Relaxed structures: Fm-3m Cu(111) on P4/nbm BaAl2Te4(100)

21 cells of Cu(111) on 2 of BaAl2Te4(100), with [32-5] along [01-1]; the film is strained by +2.4% and −3.3% in the plane and +0.4% along its normal. The learned potential PET-MAD placed the film on the substrate, for up to three pairs of terminations. DFT then relaxed up to 6 Å on each side of the interface, with the rest of the substrate held and the rest of the film rigid, and the same atoms of each slab alone.

The interface (Al20Ba10Cu126Te40), relaxed in r2SCAN+rVV10:
196
Lattice="6.7176 8.5429 0 -6.7176 8.5429 0 0 0 46.08" pbc="T T F"
Te 1.679 2.79 6.906
Te -1.676 5.761 6.905
Te 1.679 11.333 6.906
Te -1.676 14.304 6.905
Al -3.358 4.275 8.293
Al -0.001 4.273 8.266
Al 3.36 4.275 8.293
Al -0.001 12.816 8.266
Ba -0.002 8.543 8.515
Ba 6.716 8.543 8.515
Te -1.681 2.844 9.75
Te -1.681 11.387 9.75
Te 1.68 5.702 9.75
Te 1.68 14.245 9.75
Te -1.692 7.101 11.215
Te 5.026 7.101 11.215
Te -5.024 9.986 11.218
Te 1.693 9.986 11.218
Al 0 0 12.64
Ba 0 4.271 12.64
Al -3.359 8.543 12.64
Al 0 8.543 12.64
Al 3.359 8.543 12.64
Ba 0 12.814 12.64
Te -5.028 7.107 14.076
Te 1.69 7.107 14.076
Te -1.69 9.979 14.076
Te 5.028 9.979 14.076
Te 1.69 2.836 15.476
Te -1.69 5.707 15.476
Te 1.69 11.379 15.476
Te -1.69 14.25 15.476
Ba 0 0 16.911
Al -3.359 4.271 16.911
Al 0 4.271 16.911
Al 3.359 4.271 16.911
Ba 0 8.543 16.911
Al 0 12.814 16.911
Te -1.69 2.836 18.347
Te 1.69 5.707 18.347
Te -1.69 11.379 18.347
Te 1.69 14.25 18.347
Te -1.69 7.107 19.747
Te 5.028 7.107 19.747
Te -5.028 9.979 19.747
Te 1.69 9.979 19.747
Al 0 0 21.183
Ba 0 4.271 21.183
Al -3.359 8.543 21.183
Al 0 8.543 21.183
Al 3.359 8.543 21.183
Ba 0 12.814 21.183
Te -5.046 7.135 22.64
Te 1.689 7.134 22.644
Te 5.025 9.973 22.625
Te -1.677 9.941 22.656
Te -1.597 5.813 23.919
Te -1.69 14.318 23.925
Te 1.63 2.678 23.954
Te 1.637 11.344 23.963
Al -3.383 4.381 25.149
Al -3.322 12.709 25.183
Al -0.045 4.2 25.319
Al 0.04 12.925 25.35
Ba 0.094 8.502 25.718
Ba 6.54 8.575 25.651
Te 1.8 14.491 26.593
Te -1.896 2.852 26.689
Te 1.754 5.562 26.681
Te -1.625 11.363 26.705
Cu -0.603 2.852 29.017
Cu -2.854 4.071 29.011
Cu 1.604 4.093 28.986
Cu -0.653 5.33 29.042
Cu 3.852 5.333 29.033
Cu -2.855 6.535 29.005
Cu 1.592 6.571 29.048
Cu -5.128 7.76 28.975
Cu -0.653 7.751 29.012
Cu 3.865 7.758 29.004
Cu -2.882 8.955 29.001
Cu 1.592 8.974 28.996
Cu 6.096 8.95 29.022
Cu -5.119 10.174 28.985
Cu -0.609 10.161 29
Cu 3.815 10.162 28.983
Cu -2.907 11.397 29.036
Cu 1.599 11.382 29.021
Cu -0.664 12.629 28.994
Cu 1.602 13.82 29.035
Cu -0.656 15.085 29.001
Cu 0.787 2.872 31.033
Cu -3.685 5.298 31.047
Cu -3.711 7.738 31.04
Cu 3.025 8.966 31.045
Cu 3.033 11.41 31.049
Cu 0.772 12.626 31.038
Cu -1.447 13.843 31.05
Cu -1.444 4.081 31.07
Cu 3.026 4.09 31.051
Cu 0.787 5.303 31.072
Cu -1.456 6.525 31.073
Cu 3.018 6.528 31.07
Cu 0.784 7.746 31.068
Cu 5.266 7.747 31.075
Cu -5.93 8.963 31.061
Cu -1.464 8.977 31.057
Cu -3.689 10.187 31.052
Cu 0.773 10.189 31.071
Cu 5.255 10.186 31.057
Cu -1.453 11.401 31.074
Cu 0.792 15.067 31.056
Cu -0.031 1.646 33.101
Cu 2.204 2.865 33.097
Cu -0.028 4.084 33.116
Cu -2.273 5.302 33.111
Cu 2.21 5.302 33.116
Cu -4.506 6.523 33.112
Cu -0.033 6.525 33.116
Cu 4.447 6.523 33.102
Cu -2.277 7.748 33.094
Cu 2.21 7.75 33.116
Cu -4.507 8.968 33.101
Cu -0.035 8.966 33.108
Cu 4.444 8.967 33.112
Cu -2.276 10.189 33.122
Cu 2.209 10.188 33.094
Cu -0.029 11.413 33.118
Cu 4.444 11.409 33.114
Cu -2.272 12.629 33.107
Cu 2.203 12.627 33.099
Cu -0.03 13.848 33.108
Cu -0.027 16.288 33.11
Cu -0.848 2.865 35.168
Cu -3.087 4.085 35.168
Cu 1.391 4.085 35.168
Cu -0.848 5.306 35.168
Cu 3.63 5.306 35.168
Cu -3.087 6.526 35.168
Cu 1.391 6.526 35.168
Cu -5.326 7.746 35.168
Cu -0.848 7.746 35.168
Cu 3.63 7.746 35.168
Cu -3.087 8.967 35.168
Cu 1.391 8.967 35.168
Cu 5.87 8.967 35.168
Cu -5.326 10.187 35.168
Cu -0.848 10.187 35.168
Cu 3.63 10.187 35.168
Cu -3.087 11.408 35.168
Cu 1.391 11.408 35.168
Cu -0.848 12.628 35.168
Cu 1.391 13.848 35.168
Cu -0.848 15.069 35.168
Cu 0.593 2.86 37.203
Cu -1.646 4.08 37.203
Cu 2.833 4.08 37.203
Cu -3.885 5.301 37.203
Cu 0.593 5.301 37.203
Cu -1.646 6.521 37.203
Cu 2.833 6.521 37.203
Cu -3.885 7.742 37.203
Cu 0.593 7.742 37.203
Cu 5.072 7.742 37.203
Cu -6.124 8.962 37.203
Cu -1.646 8.962 37.203
Cu 2.833 8.962 37.203
Cu -3.885 10.182 37.203
Cu 0.593 10.182 37.203
Cu 5.072 10.182 37.203
Cu -1.646 11.403 37.203
Cu 2.833 11.403 37.203
Cu 0.593 12.623 37.203
Cu -1.646 13.844 37.203
Cu 0.593 15.064 37.203
Cu -0.198 1.639 39.232
Cu 2.041 2.86 39.232
Cu -0.198 4.08 39.232
Cu -2.437 5.301 39.232
Cu 2.041 5.301 39.232
Cu -4.676 6.521 39.232
Cu -0.198 6.521 39.232
Cu 4.28 6.521 39.232
Cu -2.437 7.741 39.232
Cu 2.041 7.741 39.232
Cu -4.676 8.962 39.232
Cu -0.198 8.962 39.232
Cu 4.28 8.962 39.232
Cu -2.437 10.182 39.232
Cu 2.041 10.182 39.232
Cu -0.198 11.402 39.232
Cu 4.28 11.402 39.232
Cu -2.437 12.623 39.232
Cu 2.041 12.623 39.232
Cu -0.198 13.843 39.232
Cu -0.198 16.284 39.232

The strained slab of Fm-3m Cu(111) alone (Cu126), relaxed in r2SCAN+rVV10:
126
Lattice="6.7176 8.5429 0 -6.7176 8.5429 0 0 0 24" pbc="T T F"
Cu -0.64 2.867 6.88
Cu -2.879 4.088 6.88
Cu 1.599 4.088 6.88
Cu -0.64 5.308 6.88
Cu 3.839 5.309 6.881
Cu -2.879 6.529 6.881
Cu 1.6 6.529 6.881
Cu -0.639 7.749 6.881
Cu 3.839 7.749 6.88
Cu -5.118 7.75 6.88
Cu -2.879 8.97 6.88
Cu 1.599 8.97 6.88
Cu 6.078 8.969 6.88
Cu -5.118 10.191 6.88
Cu -0.641 10.19 6.879
Cu 3.838 10.19 6.88
Cu -2.879 11.411 6.88
Cu 1.599 11.411 6.88
Cu -0.64 12.63 6.88
Cu 1.6 13.852 6.88
Cu -0.639 15.071 6.881
Cu 0.792 2.867 8.924
Cu -1.447 4.085 8.924
Cu 3.031 4.086 8.924
Cu -3.686 5.306 8.924
Cu 0.792 5.308 8.924
Cu -1.447 6.526 8.924
Cu 3.032 6.527 8.924
Cu -3.686 7.747 8.924
Cu 0.792 7.748 8.924
Cu 5.271 7.746 8.924
Cu -5.925 8.969 8.924
Cu -1.447 8.967 8.924
Cu 3.031 8.967 8.924
Cu -3.686 10.188 8.923
Cu 0.791 10.189 8.923
Cu 5.27 10.187 8.924
Cu -1.448 11.407 8.924
Cu 3.03 11.408 8.924
Cu 0.792 12.63 8.923
Cu -1.446 13.848 8.925
Cu 0.793 15.071 8.925
Cu -0.018 1.645 10.969
Cu 2.221 2.865 10.969
Cu -0.018 4.086 10.969
Cu -2.257 5.305 10.97
Cu 2.221 5.305 10.97
Cu -4.496 6.526 10.97
Cu -0.018 6.527 10.97
Cu 4.461 6.526 10.97
Cu -2.257 7.746 10.97
Cu 2.222 7.746 10.97
Cu -4.496 8.967 10.969
Cu -0.018 8.968 10.97
Cu 4.46 8.967 10.969
Cu -2.257 10.187 10.97
Cu 2.221 10.187 10.969
Cu -0.018 11.408 10.969
Cu 4.461 11.408 10.97
Cu -2.258 12.627 10.97
Cu 2.221 12.628 10.969
Cu -0.017 13.849 10.97
Cu -0.018 16.29 10.97
Cu -0.82 2.864 13.023
Cu -3.059 4.084 13.023
Cu 1.419 4.084 13.023
Cu -0.82 5.305 13.023
Cu 3.658 5.305 13.023
Cu -3.059 6.525 13.023
Cu 1.419 6.525 13.023
Cu -5.299 7.746 13.023
Cu -0.82 7.746 13.023
Cu 3.658 7.746 13.023
Cu -3.059 8.966 13.023
Cu 1.419 8.966 13.023
Cu 5.897 8.966 13.023
Cu -5.299 10.186 13.023
Cu -0.82 10.186 13.023
Cu 3.658 10.186 13.023
Cu -3.059 11.407 13.023
Cu 1.419 11.407 13.023
Cu -0.82 12.627 13.023
Cu 1.419 13.848 13.023
Cu -0.82 15.068 13.023
Cu 0.621 2.859 15.058
Cu -1.618 4.08 15.058
Cu 2.86 4.08 15.058
Cu -3.857 5.3 15.058
Cu 0.621 5.3 15.058
Cu -1.618 6.52 15.058
Cu 2.86 6.52 15.058
Cu -3.857 7.741 15.058
Cu 0.621 7.741 15.058
Cu 5.099 7.741 15.058
Cu -6.096 8.961 15.058
Cu -1.618 8.961 15.058
Cu 2.86 8.961 15.058
Cu -3.857 10.181 15.058
Cu 0.621 10.181 15.058
Cu 5.099 10.181 15.058
Cu -1.618 11.402 15.058
Cu 2.86 11.402 15.058
Cu 0.621 12.622 15.058
Cu -1.618 13.843 15.058
Cu 0.621 15.063 15.058
Cu -0.17 1.638 17.087
Cu 2.069 2.859 17.087
Cu -0.17 4.079 17.087
Cu -2.41 5.3 17.087
Cu 2.069 5.3 17.087
Cu -4.649 6.52 17.087
Cu -0.17 6.52 17.087
Cu 4.308 6.52 17.087
Cu -2.41 7.741 17.087
Cu 2.069 7.74 17.087
Cu -4.649 8.961 17.087
Cu -0.17 8.961 17.087
Cu 4.308 8.961 17.087
Cu -2.409 10.181 17.087
Cu 2.069 10.181 17.087
Cu -0.17 11.402 17.087
Cu 4.308 11.402 17.087
Cu -2.409 12.622 17.087
Cu 2.069 12.622 17.087
Cu -0.17 13.842 17.087
Cu -0.17 16.283 17.087
